Relaxed structures from a DFT study of the reaction OH* + EtSH → SEt* + H2O (surface group's replacement) on hydroxylated monoclinic HfO2(-111), with 2.3 terminal OH and 2.3 bridging OH per nm²

They can include metastable forms and reference structures, such as a clean host or a free molecule. Learned potentials proposed many of the starting structures, and made any amorphous part.

A slab (C2H18Hf36O78S), relaxed in r2SCAN+rVV10 with the first 45 atoms held:
135
Lattice="11.8704 0 0 -4.9449 11.0328 0 0 0 27.5" pbc="T T F"
H 5.751 0.775 6.004
H 0.148 4.439 6
H 6.411 8.122 6.001
O 6.536 0.742 6.556
O 0.933 4.409 6.553
O 7.196 8.091 6.554
H 7.313 2.317 6.789
H 1.708 5.995 6.787
H -3.897 9.674 6.787
O 7.827 3.063 7.194
O 2.221 6.74 7.193
O -3.384 10.418 7.194
O 10.59 0.437 7.717
O 4.985 4.115 7.717
O -0.62 7.793 7.717
O 4.18 0.523 7.891
O -1.425 4.201 7.891
O 4.84 7.878 7.891
O 1.743 1.992 8.309
Hf 9.5 2.307 8.263
O 8.008 5.67 8.308
Hf 3.895 5.984 8.263
O 2.403 9.348 8.307
Hf -1.71 9.662 8.263
Hf 6.26 0.164 8.485
O 8.253 0.694 8.528
Hf 3.756 2.563 8.468
Hf 0.655 3.841 8.484
O 2.648 4.372 8.528
Hf -1.849 6.241 8.467
Hf 6.92 7.519 8.484
O -2.957 8.05 8.527
Hf 4.416 9.918 8.467
Hf 0.508 0.409 8.787
Hf 6.774 4.087 8.787
Hf 1.168 7.764 8.787
O 5.817 2.115 9.188
O 0.213 5.793 9.187
O 6.478 9.47 9.187
O -0.555 2.245 9.378
O 5.71 5.923 9.378
O 0.105 9.6 9.378
O 8.502 3.201 9.728
O 2.897 6.879 9.728
O -2.708 10.556 9.728
O 3.696 2.765 10.434
O -1.904 6.444 10.435
O 4.357 10.114 10.433
O 6.611 0.146 10.784
O 1.009 3.826 10.789
O 7.272 7.505 10.792
O 0.205 0.297 10.937
O 6.469 3.981 10.942
O 0.865 7.653 10.938
Hf 5.49 1.978 11.294
Hf -0.113 5.655 11.295
Hf 6.153 9.329 11.293
Hf -0.268 2.275 11.545
Hf 0.389 9.63 11.543
O 4.224 0.411 11.619
O -1.377 4.091 11.62
Hf 5.995 5.958 11.577
O 4.885 7.768 11.622
O 9.626 1.681 11.67
Hf 8.511 3.497 11.748
O 4.02 5.357 11.683
O -1.588 9.035 11.674
Hf 2.912 7.171 11.754
Hf -2.7 10.847 11.752
Hf 8.36 0.123 11.975
Hf 2.756 3.793 11.985
Hf -2.851 7.473 11.987
O 8.041 5.474 12.349
O 1.77 1.788 12.355
O 2.427 9.145 12.354
O 7.235 1.955 12.494
O 1.636 5.632 12.508
O -3.979 9.305 12.515
O 4.548 3.001 12.843
O -1.05 6.686 12.846
O 5.216 10.363 12.839
O -0.282 2.523 13.577
O 5.985 6.212 13.609
O 0.369 9.879 13.577
O 8.808 3.513 13.914
O 3.21 7.207 13.949
O -2.409 10.871 13.926
O 2.415 3.645 14.078
O -3.172 7.34 14.085
O 3.08 11.029 14.059
Hf 1.472 1.677 14.511
Hf 7.732 5.35 14.496
Hf 2.124 9.038 14.496
O 5.596 1.378 14.74
O -0.001 5.066 14.738
Hf 7.588 1.924 14.796
Hf 4.494 3.204 14.805
Hf 1.997 5.597 14.795
Hf -1.106 6.882 14.809
O 6.248 8.747 14.793
Hf -3.624 9.275 14.812
Hf 5.154 10.583 14.794
O 0.246 0.091 15.011
Hf -1.258 3.469 15.032
O 6.51 3.757 14.999
O 0.907 7.447 15.017
Hf -0.603 10.818 15.039
Hf 4.99 7.16 15.133
O 9.661 1.568 15.414
O 4.06 5.208 15.379
O -1.556 8.92 15.429
O 3.903 9.078 15.54
O 3.262 1.656 15.577
O -2.329 5.334 15.562
O 0.419 2.713 16.101
O 6.772 6.357 16.081
O 1.079 10.066 16.103
H 0.936 3.462 16.497
H 7.293 7.101 16.476
H 1.597 10.825 16.486
O 7.311 1.316 16.729
O 1.717 5.022 16.734
O 7.966 8.693 16.767
H 2.526 4.954 17.249
H 8.116 1.291 17.253
H -3.086 8.657 17.271
H 1.85 7.635 17.611
S 4.766 7.265 17.943
H 3.634 9.378 17.855
H 5.893 8.009 17.972
C 3.593 8.535 18.543
C 2.196 7.948 18.597
H 1.5 8.706 18.959
H 2.148 7.086 19.264
H 3.937 8.841 19.531

A slab (C2H18Hf36O78S), relaxed in r2SCAN+rVV10 with the first 45 atoms held:
135
Lattice="11.8704 0 0 -4.9449 11.0328 0 0 0 27.5" pbc="T T F"
H 5.751 0.775 6.004
H 0.148 4.439 6
H 6.411 8.122 6.001
O 6.536 0.742 6.556
O 0.933 4.409 6.553
O 7.196 8.091 6.554
H 7.313 2.317 6.789
H 1.708 5.995 6.787
H -3.897 9.674 6.787
O 7.827 3.063 7.194
O 2.221 6.74 7.193
O -3.384 10.418 7.194
O 10.59 0.437 7.717
O 4.985 4.115 7.717
O -0.62 7.793 7.717
O 4.18 0.523 7.891
O -1.425 4.201 7.891
O 4.84 7.878 7.891
O 1.743 1.992 8.309
Hf 9.5 2.307 8.263
O 8.008 5.67 8.308
Hf 3.895 5.984 8.263
O 2.403 9.348 8.307
Hf -1.71 9.662 8.263
Hf 6.26 0.164 8.485
O 8.253 0.694 8.528
Hf 3.756 2.563 8.468
Hf 0.655 3.841 8.484
O 2.648 4.372 8.528
Hf -1.849 6.241 8.467
Hf 6.92 7.519 8.484
O -2.957 8.05 8.527
Hf 4.416 9.918 8.467
Hf 0.508 0.409 8.787
Hf 6.774 4.087 8.787
Hf 1.168 7.764 8.787
O 5.817 2.115 9.188
O 0.213 5.793 9.187
O 6.478 9.47 9.187
O -0.555 2.245 9.378
O 5.71 5.923 9.378
O 0.105 9.6 9.378
O 8.502 3.201 9.728
O 2.897 6.879 9.728
O -2.708 10.556 9.728
O 3.696 2.765 10.434
O -1.904 6.444 10.436
O 4.358 10.115 10.433
O 6.611 0.146 10.784
O 1.009 3.826 10.789
O 7.273 7.504 10.792
O 0.205 0.297 10.937
O 6.47 3.981 10.942
O 0.865 7.653 10.938
Hf 5.491 1.977 11.293
Hf -0.113 5.656 11.295
Hf 6.153 9.329 11.293
Hf -0.268 2.275 11.546
Hf 0.389 9.63 11.543
O 4.224 0.411 11.618
O -1.377 4.091 11.62
Hf 5.995 5.958 11.576
O 4.885 7.768 11.622
O 9.626 1.682 11.671
Hf 8.51 3.499 11.749
O 4.02 5.357 11.684
O -1.587 9.035 11.675
Hf 2.912 7.171 11.753
Hf -2.701 10.847 11.752
Hf 8.361 0.123 11.975
Hf 2.755 3.792 11.985
Hf -2.851 7.472 11.989
O 1.768 1.786 12.355
O 8.041 5.475 12.353
O 2.428 9.146 12.352
O 7.235 1.957 12.494
O 1.635 5.632 12.508
O -3.979 9.305 12.514
O 4.546 2.999 12.84
O -1.049 6.684 12.848
O 5.216 10.363 12.839
O -0.282 2.526 13.579
O 5.987 6.214 13.607
O 0.372 9.881 13.576
O 8.808 3.516 13.917
O 3.209 7.209 13.946
O -2.408 10.872 13.926
O 2.408 3.641 14.077
O -3.171 7.341 14.087
O 3.082 11.029 14.06
Hf 1.473 1.677 14.511
Hf 7.73 5.355 14.504
Hf 2.126 9.04 14.493
O 5.599 1.376 14.737
O 0 5.068 14.749
Hf 7.589 1.926 14.797
Hf 4.495 3.2 14.801
Hf 1.999 5.598 14.793
Hf -1.104 6.884 14.811
O 6.248 8.748 14.789
Hf -3.623 9.277 14.814
Hf 5.155 10.583 14.794
O 0.245 0.094 15.01
Hf -1.259 3.47 15.034
O 6.51 3.759 15.001
O 0.909 7.449 15.015
Hf -0.602 10.817 15.039
Hf 4.991 7.162 15.125
O 4.06 5.197 15.349
O 9.66 1.57 15.417
O -1.551 8.921 15.427
O 3.905 9.075 15.541
O 3.263 1.654 15.577
O -2.331 5.336 15.565
O 0.42 2.715 16.104
O 6.759 6.371 16.091
O 1.083 10.064 16.107
H 0.935 3.463 16.5
H 7.271 7.12 16.492
H 1.6 10.826 16.485
O 7.305 1.325 16.73
O 1.741 5.05 16.745
O -3.9 8.7 16.763
H 2.56 4.928 17.233
H 8.108 1.296 17.257
H -3.084 8.661 17.27
H 2.405 8.113 17.556
S 4.521 7.057 17.888
H 4.004 10.007 17.925
H 5.515 7.919 18.18
C 3.104 8.11 18.392
C 3.512 9.519 18.767
H 2.624 10.101 19.022
H 2.63 7.594 19.227
H 4.187 9.524 19.624

A slab (C2H18Hf36O78S), relaxed in r2SCAN+rVV10 with the first 45 atoms held:
135
Lattice="11.8704 0 0 -4.9449 11.0328 0 0 0 27.5" pbc="T T F"
H 5.751 0.775 6.004
H 0.148 4.439 6
H 6.411 8.122 6.001
O 6.536 0.742 6.556
O 0.933 4.409 6.553
O 7.196 8.091 6.554
H 7.313 2.317 6.789
H 1.708 5.995 6.787
H -3.897 9.674 6.787
O 7.827 3.063 7.194
O 2.221 6.74 7.193
O -3.384 10.418 7.194
O 10.59 0.437 7.717
O 4.985 4.115 7.717
O -0.62 7.793 7.717
O 4.18 0.523 7.891
O -1.425 4.201 7.891
O 4.84 7.878 7.891
O 1.743 1.992 8.309
Hf 9.5 2.307 8.263
O 8.008 5.67 8.308
Hf 3.895 5.984 8.263
O 2.403 9.348 8.307
Hf -1.71 9.662 8.263
Hf 6.26 0.164 8.485
O 8.253 0.694 8.528
Hf 3.756 2.563 8.468
Hf 0.655 3.841 8.484
O 2.648 4.372 8.528
Hf -1.849 6.241 8.467
Hf 6.92 7.519 8.484
O -2.957 8.05 8.527
Hf 4.416 9.918 8.467
Hf 0.508 0.409 8.787
Hf 6.774 4.087 8.787
Hf 1.168 7.764 8.787
O 5.817 2.115 9.188
O 0.213 5.793 9.187
O 6.478 9.47 9.187
O -0.555 2.245 9.378
O 5.71 5.923 9.378
O 0.105 9.6 9.378
O 8.502 3.201 9.728
O 2.897 6.879 9.728
O -2.708 10.556 9.728
O 3.698 2.76 10.433
O -1.909 6.443 10.433
O 4.36 10.121 10.436
O 6.613 0.148 10.792
O 1.006 3.824 10.785
O 7.274 7.504 10.789
O 0.205 0.298 10.938
O 6.47 3.974 10.937
O 0.865 7.659 10.941
Hf 5.493 1.974 11.293
Hf -0.114 5.655 11.292
Hf 6.152 9.333 11.296
Hf -0.27 2.275 11.543
Hf 5.997 5.953 11.546
O 4.225 0.412 11.621
O -1.381 4.089 11.617
O 4.888 7.769 11.621
Hf 0.39 9.635 11.577
O 9.623 1.68 11.676
O 4.02 5.36 11.672
Hf 2.905 7.177 11.749
O -1.585 9.035 11.685
Hf 8.51 3.492 11.752
Hf -2.692 10.849 11.754
Hf 8.359 0.117 11.988
Hf 2.756 3.801 11.976
Hf -2.85 7.47 11.984
O 1.769 1.791 12.353
O 8.033 5.465 12.353
O 2.434 9.153 12.355
O 7.231 1.95 12.513
O 1.63 5.635 12.494
O -3.969 9.31 12.509
O 4.556 3.006 12.839
O -1.059 6.676 12.839
O 5.215 10.363 12.847
O -0.285 2.527 13.576
O 5.982 6.201 13.578
O 0.38 9.893 13.61
O 8.803 3.518 13.924
O 3.201 7.196 13.917
O -2.394 10.888 13.949
O 2.421 3.676 14.059
O -3.197 7.318 14.075
O 3.093 11.018 14.086
Hf 1.468 1.685 14.497
Hf 7.738 5.355 14.51
Hf 2.124 9.034 14.507
O -0.005 5.054 14.737
O 6.264 8.744 14.742
O 5.59 1.395 14.804
Hf 7.59 1.923 14.811
Hf 4.495 3.232 14.794
Hf 1.984 5.605 14.798
Hf -1.111 6.877 14.8
Hf -3.608 9.274 14.791
Hf 5.161 10.562 14.809
O 0.25 0.092 15.014
Hf -1.261 3.462 15.038
O 6.511 3.772 15.011
Hf 5.006 7.148 15.032
O 0.904 7.438 15.003
Hf -0.615 10.835 15.128
O 9.665 1.565 15.418
O 4.056 5.25 15.417
O -1.547 8.871 15.35
O 3.248 1.73 15.543
O -2.342 5.332 15.576
O 3.934 9.015 15.567
O 0.422 2.709 16.105
O 6.683 6.392 16.102
O 1.149 10.053 16.097
H 0.935 3.472 16.487
H 7.198 7.144 16.494
H 1.664 10.794 16.503
O 1.703 5.002 16.73
O -3.878 8.709 16.737
O 7.336 1.358 16.763
H -3.074 8.578 17.249
H 8.159 1.317 17.258
H 2.506 4.973 17.257
H 2.379 0.163 17.756
H 5.183 1.518 17.826
S -1.31 10.719 17.847
H 2.876 2.584 17.895
C 4.412 1.209 18.534
C 3.401 2.304 18.809
H 3.913 3.185 19.203
H 4.916 0.893 19.447
H 2.661 1.987 19.546

A slab (C2H18Hf36O78S), relaxed in r2SCAN+rVV10 with the first 45 atoms held:
135
Lattice="11.8704 0 0 -4.9449 11.0328 0 0 0 27.5" pbc="T T F"
H 5.751 0.775 6.004
H 0.148 4.439 6
H 6.411 8.122 6.001
O 6.536 0.742 6.556
O 0.933 4.409 6.553
O 7.196 8.091 6.554
H 7.313 2.317 6.789
H 1.708 5.995 6.787
H -3.897 9.674 6.787
O 7.827 3.063 7.194
O 2.221 6.74 7.193
O -3.384 10.418 7.194
O 10.59 0.437 7.717
O 4.985 4.115 7.717
O -0.62 7.793 7.717
O 4.18 0.523 7.891
O -1.425 4.201 7.891
O 4.84 7.878 7.891
O 1.743 1.992 8.309
Hf 9.5 2.307 8.263
O 8.008 5.67 8.308
Hf 3.895 5.984 8.263
O 2.403 9.348 8.307
Hf -1.71 9.662 8.263
Hf 6.26 0.164 8.485
O 8.253 0.694 8.528
Hf 3.756 2.563 8.468
Hf 0.655 3.841 8.484
O 2.648 4.372 8.528
Hf -1.849 6.241 8.467
Hf 6.92 7.519 8.484
O -2.957 8.05 8.527
Hf 4.416 9.918 8.467
Hf 0.508 0.409 8.787
Hf 6.774 4.087 8.787
Hf 1.168 7.764 8.787
O 5.817 2.116 9.188
O 0.213 5.793 9.187
O 6.478 9.47 9.187
O -0.556 2.245 9.378
O 5.71 5.923 9.378
O 0.104 9.6 9.378
O 8.502 3.201 9.728
O 2.897 6.879 9.728
O -2.708 10.556 9.728
O 3.702 2.765 10.434
O -1.907 6.446 10.433
O 4.359 10.128 10.441
O 6.621 0.148 10.797
O 1.007 3.825 10.781
O 7.27 7.51 10.792
O 0.206 0.299 10.941
O 6.472 3.974 10.941
O 0.865 7.656 10.938
Hf 5.499 1.974 11.298
Hf -0.116 5.654 11.294
Hf 6.136 9.344 11.318
Hf -0.268 2.276 11.542
Hf 5.998 5.957 11.541
Hf 0.396 9.636 11.544
O 4.225 0.414 11.611
O -1.383 4.092 11.613
O 4.88 7.766 11.617
O 9.628 1.681 11.685
O 4.021 5.358 11.673
O -1.587 9.038 11.674
Hf -2.696 10.851 11.747
Hf 8.511 3.492 11.751
Hf 2.904 7.171 11.751
Hf 8.381 0.108 12.019
Hf 2.758 3.796 11.979
Hf -2.852 7.474 11.982
O 1.773 1.796 12.349
O 8.035 5.474 12.35
O 2.427 9.148 12.364
O 7.241 1.946 12.519
O 1.625 5.623 12.497
O -3.974 9.308 12.518
O 4.551 3.004 12.847
O -1.059 6.686 12.845
O 5.207 10.342 12.887
O -0.271 2.552 13.568
O 5.99 6.219 13.572
O 0.371 9.893 13.575
O 8.797 3.542 13.917
O 3.187 7.178 13.905
O -2.4 10.886 13.913
O 2.428 3.663 14.079
O -3.186 7.339 14.085
O 3.085 11.009 14.124
Hf 1.474 1.688 14.496
Hf 7.735 5.361 14.505
Hf 2.122 9.027 14.509
O 5.591 1.396 14.75
O -0.012 5.08 14.735
Hf 7.587 1.935 14.809
Hf 4.492 3.213 14.81
Hf 1.98 5.604 14.796
Hf -1.116 6.894 14.807
O 6.26 8.749 14.802
Hf -3.624 9.294 14.779
Hf 5.138 10.575 14.923
O 0.254 0.108 14.991
Hf -1.262 3.481 15.019
O 6.504 3.777 15.004
Hf 4.995 7.138 15.029
O 0.895 7.449 15.007
Hf -0.599 10.826 15.037
O 9.66 1.609 15.394
O 4.056 5.245 15.412
O -1.563 8.928 15.409
O 3.257 1.667 15.577
O -2.344 5.35 15.575
O 3.893 8.953 15.554
O 0.424 2.732 16.086
O 6.676 6.377 16.104
O 1.069 10.065 16.101
H 0.94 3.489 16.479
H 7.2 7.109 16.506
H 1.588 10.814 16.499
O 7.304 1.333 16.734
O 1.695 5.009 16.727
O -3.881 8.729 16.759
H 8.086 1.258 17.288
H 2.491 4.97 17.264
H -3.067 8.686 17.269
H 6.467 9.455 17.461
H 0.274 0.926 17.582
S 5.438 10.331 17.71
H 10.03 2.204 17.943
C 11.447 0.634 18.364
C 10.596 1.813 18.792
H 0.123 0.216 19.21
H -0.637 2.617 19.163
H 9.892 1.54 19.58

A slab (C2H16Hf36O77S), relaxed in r2SCAN+rVV10 with the first 45 atoms held:
132
Lattice="11.8704 0 0 -4.9449 11.0328 0 0 0 27.5" pbc="T T F"
H 5.751 0.775 6.004
H 0.148 4.439 6
H 6.411 8.122 6.001
O 6.536 0.742 6.556
O 0.933 4.409 6.553
O 7.196 8.091 6.554
H 7.313 2.317 6.789
H 1.708 5.995 6.787
H -3.897 9.674 6.787
O 7.827 3.063 7.194
O 2.221 6.74 7.193
O -3.384 10.418 7.194
O 10.59 0.437 7.717
O 4.985 4.115 7.717
O -0.62 7.793 7.717
O 4.18 0.523 7.891
O -1.425 4.201 7.891
O 4.84 7.878 7.891
O 1.743 1.992 8.309
Hf 9.5 2.307 8.263
O 8.008 5.67 8.308
Hf 3.895 5.984 8.263
O 2.403 9.348 8.307
Hf -1.71 9.662 8.263
Hf 6.26 0.164 8.485
O 8.253 0.694 8.528
Hf 3.756 2.563 8.468
Hf 0.655 3.841 8.484
O 2.648 4.372 8.528
Hf -1.849 6.241 8.467
Hf 6.92 7.519 8.484
O -2.957 8.05 8.527
Hf 4.416 9.918 8.467
Hf 0.508 0.409 8.787
Hf 6.774 4.087 8.787
Hf 1.168 7.764 8.787
O 5.817 2.115 9.188
O 0.213 5.793 9.187
O 6.478 9.47 9.187
O -0.555 2.245 9.378
O 5.71 5.923 9.378
O 0.105 9.6 9.378
O 8.502 3.201 9.728
O 2.897 6.879 9.728
O -2.708 10.556 9.728
O 3.706 2.78 10.428
O -1.911 6.45 10.433
O 4.371 10.134 10.441
O 6.621 0.143 10.798
O 1.008 3.835 10.775
O 7.283 7.52 10.801
O 0.204 0.293 10.948
O 6.469 3.978 10.938
O 0.861 7.662 10.945
Hf 5.497 1.976 11.292
Hf -0.112 5.653 11.283
Hf 6.152 9.335 11.294
Hf -0.267 2.282 11.541
Hf 5.997 5.962 11.546
O 4.221 0.415 11.571
O -1.387 4.084 11.589
O 4.883 7.768 11.574
Hf 0.381 9.641 11.592
O 9.635 1.659 11.708
O 4.034 5.369 11.701
O -1.598 9.037 11.696
Hf -2.688 10.87 11.743
Hf 8.512 3.48 11.752
Hf 2.903 7.185 11.755
Hf 8.355 0.104 12.002
Hf 2.759 3.809 11.969
Hf -2.848 7.467 11.999
O 1.772 1.819 12.327
O 8.025 5.455 12.351
O 2.425 9.154 12.366
O 7.233 1.944 12.507
O 1.63 5.64 12.491
O -3.973 9.321 12.557
O 4.549 2.992 12.836
O -1.078 6.645 12.832
O 5.198 10.259 12.893
O -0.264 2.581 13.559
O 6.022 6.328 13.583
O 0.382 9.94 13.614
O 8.813 3.51 13.92
O 3.22 7.212 13.917
O -2.349 10.951 13.882
O 2.444 3.696 14.056
O -3.228 7.315 14.101
O 3.094 11.027 14.099
Hf 1.493 1.723 14.482
Hf 7.759 5.349 14.491
Hf 2.099 9.055 14.515
O 0.014 5.047 14.745
Hf -3.542 9.361 14.724
O 0.239 0.14 14.834
O 5.581 1.401 14.814
Hf 7.575 1.918 14.819
Hf 4.505 3.234 14.794
Hf 2.001 5.619 14.799
Hf -1.102 6.845 14.785
Hf 5.173 10.58 14.841
Hf -1.25 3.459 15.038
O 6.509 3.781 14.95
O 0.912 7.437 14.994
Hf 5.013 7.163 15.063
O -1.511 8.819 15.145
O 6.389 8.792 15.144
Hf -0.666 10.853 15.182
O 9.686 1.555 15.423
O 4.082 5.29 15.415
O 3.935 9.012 15.546
O 3.259 1.764 15.565
O -2.345 5.315 15.579
O 0.428 2.713 16.089
O 6.662 6.268 16.14
O 1.087 10.058 16.125
H 0.948 3.465 16.484
H 1.596 10.789 16.552
O 1.729 4.989 16.719
H 7.182 6.852 16.701
O 7.336 1.38 16.762
S -2.575 10.154 17.047
H 8.141 1.347 17.285
H 2.521 4.948 17.261
H 0.469 0.495 17.59
H 1.98 1.358 17.799
C 1.48 0.408 17.99
C 1.467 0.08 19.473
H -3.977 10.161 19.663
H 2.482 0.008 19.865
H 0.94 0.86 20.027

A slab (C2H16Hf36O77S), relaxed in r2SCAN+rVV10 with the first 45 atoms held:
132
Lattice="11.8704 0 0 -4.9449 11.0328 0 0 0 27.5" pbc="T T F"
H 5.751 0.775 6.004
H 0.148 4.439 6
H 6.411 8.122 6.001
O 6.536 0.742 6.556
O 0.933 4.409 6.553
O 7.196 8.091 6.554
H 7.313 2.317 6.789
H 1.708 5.995 6.787
H -3.897 9.674 6.787
O 7.827 3.063 7.194
O 2.221 6.74 7.193
O -3.384 10.418 7.194
O 10.59 0.437 7.717
O 4.985 4.115 7.717
O -0.62 7.793 7.717
O 4.18 0.523 7.891
O -1.425 4.201 7.891
O 4.84 7.878 7.891
O 1.743 1.992 8.309
Hf 9.5 2.307 8.263
O 8.008 5.67 8.308
Hf 3.895 5.984 8.263
O 2.403 9.348 8.307
Hf -1.71 9.662 8.263
Hf 6.26 0.164 8.485
O 8.253 0.694 8.528
Hf 3.756 2.563 8.468
Hf 0.655 3.841 8.484
O 2.648 4.372 8.528
Hf -1.849 6.241 8.467
Hf 6.92 7.519 8.484
O -2.957 8.05 8.527
Hf 4.416 9.918 8.467
Hf 0.508 0.409 8.787
Hf 6.774 4.087 8.787
Hf 1.168 7.764 8.787
O 5.817 2.115 9.188
O 0.213 5.793 9.187
O 6.478 9.47 9.187
O -0.555 2.245 9.378
O 5.71 5.923 9.378
O 0.105 9.6 9.378
O 8.502 3.201 9.728
O 2.897 6.879 9.728
O -2.708 10.556 9.728
O 3.707 2.781 10.428
O -1.91 6.451 10.433
O 4.371 10.136 10.441
O 6.621 0.143 10.799
O 1.009 3.836 10.774
O 7.283 7.52 10.801
O 0.203 0.293 10.948
O 6.469 3.978 10.938
O 0.861 7.662 10.945
Hf 5.498 1.976 11.293
Hf -0.111 5.653 11.283
Hf 6.151 9.335 11.295
Hf -0.267 2.283 11.54
Hf 5.997 5.962 11.546
O 4.221 0.416 11.57
O -1.388 4.085 11.585
O 4.882 7.768 11.573
Hf 0.382 9.642 11.594
O 9.636 1.659 11.711
O 4.034 5.369 11.701
O -1.597 9.037 11.697
Hf -2.687 10.87 11.743
Hf 8.512 3.48 11.753
Hf 2.903 7.185 11.755
Hf 8.355 0.103 12.004
Hf 2.76 3.81 11.968
Hf -2.848 7.467 11.999
O 1.774 1.82 12.323
O 8.025 5.456 12.351
O 2.424 9.154 12.366
O 7.233 1.944 12.509
O 1.63 5.64 12.492
O -3.972 9.321 12.555
O 4.55 2.991 12.837
O -1.078 6.643 12.833
O 5.192 10.253 12.893
O -0.259 2.593 13.556
O 6.021 6.327 13.583
O 0.382 9.942 13.615
O 8.814 3.513 13.92
O 3.219 7.212 13.916
O -2.345 10.953 13.881
O 2.445 3.697 14.056
O -3.229 7.316 14.1
O 3.094 11.026 14.101
Hf 1.496 1.724 14.474
Hf 7.759 5.35 14.492
Hf 2.099 9.056 14.516
Hf -3.546 9.363 14.719
O 0.238 0.143 14.797
O 5.581 1.402 14.819
Hf 7.576 1.919 14.82
Hf 4.505 3.234 14.796
O 0.015 5.049 14.751
Hf 2.001 5.619 14.8
Hf -1.103 6.848 14.786
Hf 5.172 10.579 14.843
Hf -1.249 3.461 15.036
O 6.51 3.782 14.952
O 0.912 7.438 14.995
Hf 5.012 7.164 15.063
O -1.514 8.823 15.142
O 6.388 8.793 15.14
Hf -0.667 10.854 15.185
O 9.688 1.557 15.414
O 4.082 5.291 15.417
O 3.934 9.01 15.548
O 3.257 1.762 15.566
O -2.345 5.317 15.579
O 0.429 2.704 16.091
O 6.662 6.272 16.14
O 1.087 10.058 16.126
H 0.949 3.459 16.482
H 1.597 10.787 16.553
O 1.73 4.983 16.719
H 7.182 6.859 16.698
O 7.345 1.375 16.761
S -2.575 10.134 17.052
H 11.402 0.395 17.23
H 8.15 1.339 17.283
H 2.522 4.944 17.261
H 1.734 1.338 17.687
C 1.509 0.347 18.08
C 0.009 0.126 18.174
H 6.699 10.122 18.424
H 11.449 0.77 18.945
H 1.968 0.265 19.067

A slab (C2H16Hf36O77S), relaxed in r2SCAN+rVV10 with the first 45 atoms held:
132
Lattice="11.8704 0 0 -4.9449 11.0328 0 0 0 27.5" pbc="T T F"
H 5.751 0.775 6.004
H 0.148 4.439 6
H 6.411 8.122 6.001
O 6.536 0.742 6.556
O 0.933 4.409 6.553
O 7.196 8.091 6.554
H 7.313 2.317 6.789
H 1.708 5.995 6.787
H -3.897 9.674 6.787
O 7.827 3.063 7.194
O 2.221 6.74 7.193
O -3.384 10.418 7.194
O 10.59 0.437 7.717
O 4.985 4.115 7.717
O -0.62 7.793 7.717
O 4.18 0.523 7.891
O -1.425 4.201 7.891
O 4.84 7.878 7.891
O 1.743 1.992 8.309
Hf 9.5 2.307 8.263
O 8.008 5.67 8.308
Hf 3.895 5.984 8.263
O 2.403 9.348 8.307
Hf -1.71 9.662 8.263
Hf 6.26 0.164 8.485
O 8.253 0.694 8.528
Hf 3.756 2.563 8.468
Hf 0.655 3.841 8.484
O 2.648 4.372 8.528
Hf -1.849 6.241 8.467
Hf 6.92 7.519 8.484
O -2.957 8.05 8.527
Hf 4.416 9.918 8.467
Hf 0.508 0.409 8.787
Hf 6.774 4.087 8.787
Hf 1.168 7.764 8.787
O 5.817 2.116 9.188
O 0.213 5.793 9.187
O 6.478 9.47 9.187
O -0.556 2.245 9.378
O 5.71 5.923 9.378
O 0.104 9.6 9.378
O 8.502 3.201 9.728
O 2.897 6.879 9.728
O -2.708 10.556 9.728
O 3.706 2.78 10.428
O -1.911 6.45 10.433
O 4.37 10.133 10.441
O 6.621 0.143 10.798
O 1.008 3.835 10.775
O 7.283 7.518 10.8
O 0.204 0.293 10.947
O 6.47 3.978 10.937
O 0.862 7.662 10.945
Hf 5.497 1.975 11.292
Hf -0.112 5.653 11.283
Hf 6.152 9.334 11.295
Hf -0.267 2.282 11.54
Hf 5.997 5.962 11.546
O 4.22 0.416 11.572
O -1.387 4.084 11.589
O 4.883 7.768 11.577
Hf 0.381 9.642 11.592
O 9.635 1.659 11.707
O 4.034 5.369 11.7
O -1.597 9.037 11.697
Hf -2.689 10.869 11.743
Hf 8.512 3.48 11.753
Hf 2.903 7.185 11.755
Hf 8.355 0.104 12.002
Hf 2.759 3.81 11.968
Hf -2.849 7.467 11.999
O 1.773 1.818 12.325
O 8.026 5.455 12.352
O 2.424 9.154 12.367
O 7.233 1.944 12.508
O 1.63 5.641 12.491
O -3.974 9.32 12.553
O 4.551 2.993 12.835
O -1.077 6.645 12.832
O 5.198 10.261 12.892
O -0.264 2.58 13.559
O 6.021 6.323 13.584
O 0.384 9.947 13.613
O 8.814 3.51 13.92
O 3.219 7.211 13.916
O -2.353 10.947 13.883
O 2.444 3.696 14.055
O -3.227 7.314 14.102
O 3.095 11.027 14.099
Hf 1.494 1.721 14.477
Hf 7.759 5.348 14.493
Hf 2.098 9.056 14.516
O 0.014 5.047 14.745
Hf -3.544 9.357 14.727
O 0.24 0.139 14.838
O 5.58 1.4 14.816
Hf 7.576 1.917 14.821
Hf 4.506 3.233 14.793
Hf 2.002 5.618 14.8
Hf -1.101 6.846 14.786
Hf 5.172 10.58 14.841
Hf -1.249 3.46 15.038
O 6.51 3.78 14.952
O 0.913 7.437 14.994
Hf 5.012 7.162 15.062
O -1.504 8.823 15.14
O 6.383 8.79 15.134
Hf -0.668 10.851 15.181
O 9.686 1.556 15.424
O 4.081 5.288 15.415
O 3.932 9.012 15.548
O 3.257 1.759 15.556
O -2.344 5.314 15.579
O 0.432 2.712 16.09
O 6.663 6.271 16.139
O 1.082 10.058 16.127
H 0.954 3.463 16.488
H 1.592 10.79 16.552
O 1.728 4.987 16.72
H 7.182 6.853 16.703
O 7.335 1.371 16.76
S -2.61 10.103 17.057
H 8.136 1.339 17.29
H 2.516 4.948 17.268
H 0.64 0.769 17.369
C 1.351 0.271 18.027
H 2.781 1.884 18.017
C 2.224 1.288 18.74
H -4.157 10.706 18.747
H 1.606 1.962 19.338
H 2.939 0.798 19.404
